Relaxed structures from a DFT study of Al(acac)(CH3) adsorbed on Al-terminated θ-CuAl2(001)

They can include metastable forms and reference structures, such as a clean host or a free molecule. Learned potentials proposed many of the starting structures, and made any amorphous part.

A slab (Al65C6Cu24H10O2), relaxed in rev-vdW-DF2 with the first 48 atoms held:
107
Lattice="12.0884 0 0 0 12.0884 0 0 0 25" pbc="T T F"
Al 3.979 0.957 6
Al 10.023 0.957 6
Al 0.957 2.065 6
Al 7.001 2.065 6
Al 5.088 3.979 6
Al 11.132 3.979 6
Al 2.065 5.088 6
Al 8.11 5.088 6
Al 3.979 7.001 6
Al 10.023 7.001 6
Al 0.957 8.11 6
Al 7.001 8.11 6
Al 5.088 10.023 6
Al 11.132 10.023 6
Al 2.065 11.132 6
Al 8.11 11.132 6
Cu 0 0 7.218
Cu 6.044 0 7.218
Cu 3.022 3.022 7.218
Cu 9.066 3.022 7.218
Cu 0 6.044 7.218
Cu 6.044 6.044 7.218
Cu 3.022 9.066 7.218
Cu 9.066 9.066 7.218
Al 2.065 0.957 8.435
Al 8.11 0.957 8.435
Al 5.088 2.065 8.435
Al 11.132 2.065 8.435
Al 0.957 3.979 8.435
Al 7.001 3.979 8.435
Al 3.979 5.088 8.435
Al 10.023 5.088 8.435
Al 2.065 7.001 8.435
Al 8.11 7.001 8.435
Al 5.088 8.11 8.435
Al 11.132 8.11 8.435
Al 0.957 10.023 8.435
Al 7.001 10.023 8.435
Al 3.979 11.132 8.435
Al 10.023 11.132 8.435
Cu 0 0 9.653
Cu 6.044 0 9.653
Cu 3.022 3.022 9.653
Cu 9.066 3.022 9.653
Cu 0 6.044 9.653
Cu 6.044 6.044 9.653
Cu 3.022 9.066 9.653
Cu 9.066 9.066 9.653
Al 0.956 2.063 10.788
Al 11.145 3.941 10.766
Al 5.088 3.979 10.832
Al 8.129 5.111 10.766
Al 3.962 6.989 10.821
Al 10.034 6.985 10.801
Al 0.942 8.12 10.811
Al 6.987 8.145 10.813
Al 5.103 10.036 10.815
Al 11.143 10.028 10.812
Al 2.084 11.17 10.816
Al 8.146 11.17 10.773
Al 3.993 0.986 10.862
Al 10.033 0.996 10.887
Al 6.977 2.085 10.851
Al 2.059 5.068 10.876
Cu 6.054 0.034 12.123
Cu 9.006 3.03 12.075
Cu 0.015 5.994 12.138
Cu 6.05 6.087 12.129
Cu 3.018 9.088 12.116
Cu 9.087 9.055 12.11
Cu 12.067 0.067 12.174
Cu 2.996 3.042 12.172
Al 8.229 6.96 13.022
Al 9.961 11.154 13.029
Al 2.112 0.923 13.123
Al 5.177 2.226 13.101
Al 0.663 3.664 13.054
Al 10.058 5.028 13.102
Al 3.951 5.161 13.122
Al 2.087 7.001 13.115
Al 11.19 8.118 13.098
Al 5.144 8.218 13.089
Al 0.921 10.02 13.093
Al 7.032 10.059 13.117
Al 3.974 11.159 13.118
Al 8.089 0.91 13.187
Al 7.231 4.291 13.287
Al 10.724 1.925 13.554
O 8.104 1.466 14.966
O 7.406 4.075 15.17
C 9.497 1.859 15.345
Al 6.572 2.413 15.375
C 8.631 4.231 15.849
C 9.536 3.226 15.906
H 8.553 6.376 15.904
H 9.988 11.907 15.906
C 9.995 0.826 16.35
H 10.442 3.445 16.48
C 8.722 5.524 16.586
H 11.028 1.056 16.657
H 9.704 5.643 17.061
C 5.864 2.124 17.175
H 9.358 0.808 17.253
H 5.558 1.077 17.322
H 4.985 2.757 17.372
H 7.94 5.572 17.362
H 6.63 2.358 17.934

A slab (Al65C6Cu24H10O2), relaxed in rev-vdW-DF2 with the first 48 atoms held:
107
Lattice="12.0884 0 0 0 12.0884 0 0 0 25" pbc="T T F"
Al 3.979 0.957 6
Al 10.023 0.957 6
Al 0.957 2.065 6
Al 7.001 2.065 6
Al 5.088 3.979 6
Al 11.132 3.979 6
Al 2.065 5.088 6
Al 8.11 5.088 6
Al 3.979 7.001 6
Al 10.023 7.001 6
Al 0.957 8.11 6
Al 7.001 8.11 6
Al 5.088 10.023 6
Al 11.132 10.023 6
Al 2.065 11.132 6
Al 8.11 11.132 6
Cu 0 0 7.218
Cu 6.044 0 7.218
Cu 3.022 3.022 7.218
Cu 9.066 3.022 7.218
Cu 0 6.044 7.218
Cu 6.044 6.044 7.218
Cu 3.022 9.066 7.218
Cu 9.066 9.066 7.218
Al 2.065 0.957 8.435
Al 8.11 0.957 8.435
Al 5.088 2.065 8.435
Al 11.132 2.065 8.435
Al 0.957 3.979 8.435
Al 7.001 3.979 8.435
Al 3.979 5.088 8.435
Al 10.023 5.088 8.435
Al 2.065 7.001 8.435
Al 8.11 7.001 8.435
Al 5.088 8.11 8.435
Al 11.132 8.11 8.435
Al 0.957 10.023 8.435
Al 7.001 10.023 8.435
Al 3.979 11.132 8.435
Al 10.023 11.132 8.435
Cu 0 0 9.653
Cu 6.044 0 9.653
Cu 3.022 3.022 9.653
Cu 9.066 3.022 9.653
Cu 0 6.044 9.653
Cu 6.044 6.044 9.653
Cu 3.022 9.066 9.653
Cu 9.066 9.066 9.653
Al 10.015 0.907 10.79
Al 0.966 2.086 10.802
Al 6.983 2.089 10.783
Al 5.101 3.971 10.799
Al 11.166 3.996 10.805
Al 2.073 5.098 10.816
Al 8.133 5.12 10.788
Al 3.961 6.988 10.788
Al 10.01 7.011 10.82
Al 0.917 8.146 10.817
Al 6.968 8.116 10.784
Al 5.093 10.015 10.849
Al 11.108 10.041 10.812
Al 2.082 11.162 10.795
Al 3.995 0.948 10.851
Al 8.099 11.111 10.94
Cu 12.077 0.024 12.114
Cu 3.046 3.02 12.127
Cu 9.121 3.086 12.089
Cu 6.037 6.01 12.077
Cu 0.001 6.074 12.13
Cu 2.982 9.063 12.104
Cu 9.044 9.077 12.149
Cu 6.076 12.064 12.274
Al 8.321 1.006 12.924
Al 11.26 2.201 12.988
Al 2.073 0.961 13.112
Al 5.194 2.214 13.065
Al 7.078 4.028 13.124
Al 3.961 5.111 13.094
Al 9.984 5.182 13.102
Al 2.101 6.963 13.091
Al 8.071 6.984 13.105
Al 4.974 7.98 13.121
Al 11.161 8.144 13.101
Al 0.957 10.046 13.106
Al 3.864 11.142 13.105
Al 1.011 4.03 13.157
Al 6.882 9.742 13.162
Al 10.319 10.857 13.353
O 8.336 0.463 14.685
Al 6.512 0.033 14.797
O 6.885 10.311 14.971
C 9.488 11.677 15.114
H 10.802 1.329 15.293
C 10.437 0.481 15.898
C 7.852 9.904 15.902
C 9.032 10.545 15.954
H 7.153 7.893 16.116
H 11.32 11.998 16.224
H 4.516 0.645 16.332
C 5.612 0.72 16.398
H 5.866 1.775 16.581
C 7.413 8.761 16.748
H 9.763 10.18 16.681
H 9.932 0.899 16.786
H 5.94 0.137 17.275
H 6.505 9.023 17.315
H 8.201 8.463 17.45

A slab (Al65C6Cu24H10O2), relaxed in rev-vdW-DF2 with the first 48 atoms held:
107
Lattice="12.0884 0 0 0 12.0884 0 0 0 25" pbc="T T F"
Al 3.979 0.957 6
Al 10.023 0.957 6
Al 0.957 2.065 6
Al 7.001 2.065 6
Al 5.088 3.979 6
Al 11.132 3.979 6
Al 2.065 5.088 6
Al 8.11 5.088 6
Al 3.979 7.001 6
Al 10.023 7.001 6
Al 0.957 8.11 6
Al 7.001 8.11 6
Al 5.088 10.023 6
Al 11.132 10.023 6
Al 2.065 11.132 6
Al 8.11 11.132 6
Cu 0 0 7.218
Cu 6.044 0 7.218
Cu 3.022 3.022 7.218
Cu 9.066 3.022 7.218
Cu 0 6.044 7.218
Cu 6.044 6.044 7.218
Cu 3.022 9.066 7.218
Cu 9.066 9.066 7.218
Al 2.065 0.957 8.435
Al 8.11 0.957 8.435
Al 5.088 2.065 8.435
Al 11.132 2.065 8.435
Al 0.957 3.979 8.435
Al 7.001 3.979 8.435
Al 3.979 5.088 8.435
Al 10.023 5.088 8.435
Al 2.065 7.001 8.435
Al 8.11 7.001 8.435
Al 5.088 8.11 8.435
Al 11.132 8.11 8.435
Al 0.957 10.023 8.435
Al 7.001 10.023 8.435
Al 3.979 11.132 8.435
Al 10.023 11.132 8.435
Cu 0 0 9.653
Cu 6.044 0 9.653
Cu 3.022 3.022 9.653
Cu 9.066 3.022 9.653
Cu 0 6.044 9.653
Cu 6.044 6.044 9.653
Cu 3.022 9.066 9.653
Cu 9.066 9.066 9.653
Al 3.969 0.951 10.822
Al 10.028 0.962 10.85
Al 0.97 2.106 10.813
Al 7.012 2.054 10.819
Al 5.114 3.952 10.758
Al 11.161 3.99 10.808
Al 8.133 5.096 10.797
Al 10.006 6.985 10.789
Al 0.942 8.126 10.76
Al 6.955 8.12 10.806
Al 5.066 10.004 10.814
Al 11.126 10.034 10.801
Al 2.091 11.145 10.813
Al 8.105 11.145 10.846
Al 2.061 5.096 10.917
Al 3.966 6.978 10.918
Cu 0 0.065 12.126
Cu 9.108 3.012 12.129
Cu 3.038 3.056 12.14
Cu 6.058 6.032 12.091
Cu 12.082 6.073 12.12
Cu 9.004 9.098 12.11
Cu 6.038 12.069 12.13
Cu 3.007 8.999 12.18
Al 11.352 2.296 13.049
Al 2.124 0.929 13.108
Al 8.139 0.922 13.126
Al 5.129 2.074 13.103
Al 7.009 3.925 13.064
Al 10.018 5.099 13.127
Al 8.161 6.965 13.064
Al 11.031 8.182 13.069
Al 6.796 9.863 13.058
Al 0.865 10.07 13.05
Al 3.963 11.114 13.137
Al 10 11.168 13.122
Al 4.187 4.937 13.225
Al 1.564 7.419 13.398
Al 5.011 7.946 13.417
Al 1.121 4.167 13.468
O 3.91 5.68 14.891
C 4.639 6.96 15.232
O 1.692 7.127 15.234
H 6.537 5.908 15.388
Al 2.187 5.319 15.542
C 5.892 6.562 15.995
C 3.797 7.884 16.031
C 2.459 8.013 16.026
H 0.987 9.563 16.177
H 6.476 7.456 16.265
H 4.355 8.574 16.67
C 1.638 8.956 16.831
H 5.633 6.021 16.924
H 2.275 9.629 17.418
C 2.122 4.906 17.459
H 0.974 8.403 17.517
H 2.595 3.932 17.663
H 1.084 4.842 17.823
H 2.647 5.664 18.062

A slab (Al65C6Cu24H10O2), relaxed in rev-vdW-DF2 with the first 48 atoms held:
107
Lattice="12.0884 0 0 0 12.0884 0 0 0 25" pbc="T T F"
Al 3.979 0.957 6
Al 10.023 0.957 6
Al 0.957 2.065 6
Al 7.001 2.065 6
Al 5.088 3.979 6
Al 11.132 3.979 6
Al 2.065 5.088 6
Al 8.11 5.088 6
Al 3.979 7.001 6
Al 10.023 7.001 6
Al 0.957 8.11 6
Al 7.001 8.11 6
Al 5.088 10.023 6
Al 11.132 10.023 6
Al 2.065 11.132 6
Al 8.11 11.132 6
Cu 0 0 7.218
Cu 6.044 0 7.218
Cu 3.022 3.022 7.218
Cu 9.066 3.022 7.218
Cu 0 6.044 7.218
Cu 6.044 6.044 7.218
Cu 3.022 9.066 7.218
Cu 9.066 9.066 7.218
Al 2.065 0.957 8.435
Al 8.11 0.957 8.435
Al 5.088 2.065 8.435
Al 11.132 2.065 8.435
Al 0.957 3.979 8.435
Al 7.001 3.979 8.435
Al 3.979 5.088 8.435
Al 10.023 5.088 8.435
Al 2.065 7.001 8.435
Al 8.11 7.001 8.435
Al 5.088 8.11 8.435
Al 11.132 8.11 8.435
Al 0.957 10.023 8.435
Al 7.001 10.023 8.435
Al 3.979 11.132 8.435
Al 10.023 11.132 8.435
Cu 0 0 9.653
Cu 6.044 0 9.653
Cu 3.022 3.022 9.653
Cu 9.066 3.022 9.653
Cu 0 6.044 9.653
Cu 6.044 6.044 9.653
Cu 3.022 9.066 9.653
Cu 9.066 9.066 9.653
Al 10.019 6.959 10.745
Al 0.928 2.079 10.771
Al 7.004 2.082 10.821
Al 5.103 3.981 10.776
Al 11.099 3.967 10.833
Al 8.125 5.063 10.833
Al 3.966 6.978 10.818
Al 0.943 8.095 10.828
Al 6.997 8.131 10.823
Al 5.102 10.038 10.821
Al 11.146 10.007 10.807
Al 2.074 11.158 10.816
Al 8.125 11.171 10.755
Al 3.983 0.981 10.866
Al 10.018 0.983 10.855
Al 2.051 5.064 10.864
Cu 12.045 0.025 12.145
Cu 9.031 3.002 12.075
Cu 6.098 6.069 12.143
Cu 3.017 9.064 12.128
Cu 9.072 9.054 12.103
Cu 6.047 0.077 12.165
Cu 3.014 3.03 12.159
Cu 12.063 5.964 12.175
Al 5.276 2.342 13.047
Al 0.75 3.694 13.046
Al 8.363 6.863 12.952
Al 9.875 11.196 12.972
Al 2.041 0.941 13.123
Al 4.03 5.107 13.134
Al 2.123 6.932 13.098
Al 11.142 8.075 13.103
Al 5.17 8.214 13.076
Al 0.888 9.969 13.083
Al 7.031 10.092 13.12
Al 3.921 11.183 13.099
Al 8.032 1.038 13.352
Al 7.218 4.189 13.415
Al 10.175 4.792 13.439
Al 10.839 1.884 13.479
O 8.385 1.421 15.113
O 7.904 4.253 15.123
C 9.904 1.787 15.341
C 9.466 4.399 15.359
H 10.325 11.786 15.795
H 9.149 6.495 15.859
C 9.798 3.108 16.092
C 10.454 0.697 16.241
Al 7.822 2.774 16.235
C 9.62 5.594 16.281
H 11.533 0.858 16.403
H 10.691 5.808 16.431
H 5.368 2.275 16.713
H 10.582 3.236 16.847
H 9.955 0.697 17.228
C 6.246 2.492 17.346
H 9.167 5.401 17.272
H 6.002 3.38 17.95
H 6.37 1.642 18.035

A slab (Al65C6Cu24H10O2), relaxed in rev-vdW-DF2 with the first 48 atoms held:
107
Lattice="12.0884 0 0 0 12.0884 0 0 0 25" pbc="T T F"
Al 3.979 0.957 6
Al 10.023 0.957 6
Al 0.957 2.065 6
Al 7.001 2.065 6
Al 5.088 3.979 6
Al 11.132 3.979 6
Al 2.065 5.088 6
Al 8.11 5.088 6
Al 3.979 7.001 6
Al 10.023 7.001 6
Al 0.957 8.11 6
Al 7.001 8.11 6
Al 5.088 10.023 6
Al 11.132 10.023 6
Al 2.065 11.132 6
Al 8.11 11.132 6
Cu 0 0 7.218
Cu 6.044 0 7.218
Cu 3.022 3.022 7.218
Cu 9.066 3.022 7.218
Cu 0 6.044 7.218
Cu 6.044 6.044 7.218
Cu 3.022 9.066 7.218
Cu 9.066 9.066 7.218
Al 2.065 0.957 8.435
Al 8.11 0.957 8.435
Al 5.088 2.065 8.435
Al 11.132 2.065 8.435
Al 0.957 3.979 8.435
Al 7.001 3.979 8.435
Al 3.979 5.088 8.435
Al 10.023 5.088 8.435
Al 2.065 7.001 8.435
Al 8.11 7.001 8.435
Al 5.088 8.11 8.435
Al 11.132 8.11 8.435
Al 0.957 10.023 8.435
Al 7.001 10.023 8.435
Al 3.979 11.132 8.435
Al 10.023 11.132 8.435
Cu 0 0 9.653
Cu 6.044 0 9.653
Cu 3.022 3.022 9.653
Cu 9.066 3.022 9.653
Cu 0 6.044 9.653
Cu 6.044 6.044 9.653
Cu 3.022 9.066 9.653
Cu 9.066 9.066 9.653
Al 3.973 0.947 10.797
Al 10.003 0.945 10.817
Al 0.933 2.093 10.776
Al 6.987 2.088 10.811
Al 5.074 3.994 10.839
Al 11.155 3.991 10.828
Al 8.115 5.09 10.811
Al 3.964 6.966 10.761
Al 10.025 6.976 10.836
Al 0.951 8.11 10.832
Al 6.975 8.094 10.832
Al 5.106 10.009 10.815
Al 11.142 10.01 10.789
Al 8.109 11.126 10.831
Al 2.073 11.172 10.779
Al 2.073 5.087 10.955
Cu 12.054 0.024 12.086
Cu 3.06 2.994 12.082
Cu 9.078 3.006 12.12
Cu 6.014 6.013 12.146
Cu 9.022 9.045 12.125
Cu 3.035 9.17 12.077
Cu 6.056 12.066 12.126
Cu 0.063 6.041 12.294
Al 8.152 0.907 13.102
Al 2.022 0.961 13.09
Al 5.171 2.085 13.051
Al 11.206 2.148 13.065
Al 7.005 3.96 13.122
Al 9.992 5.056 13.133
Al 8.147 6.922 13.091
Al 2.257 7.15 13.052
Al 5.013 8.047 13.14
Al 11.159 8.264 13.054
Al 6.881 9.907 13.091
Al 0.946 10.093 13.081
Al 9.998 11.128 13.104
Al 3.926 11.24 13.088
Al 1.114 3.803 13.293
Al 4.016 4.977 13.302
Al 0.374 6.006 14.849
O 1.605 4.594 14.922
O 1.742 7.273 14.881
C 3.067 4.747 15.228
H 3.307 2.587 15.367
C 2.733 7.157 15.869
C 3.477 3.489 15.976
C 3.337 5.965 16.027
H 3.218 9.238 15.952
H 4.548 3.528 16.23
H 10.578 6.958 16.349
C 11.308 6.139 16.427
H 10.748 5.208 16.606
C 2.958 8.411 16.636
H 4.128 5.889 16.779
H 2.894 3.387 16.909
H 2.04 8.712 17.168
H 11.94 6.324 17.314
H 3.767 8.286 17.366
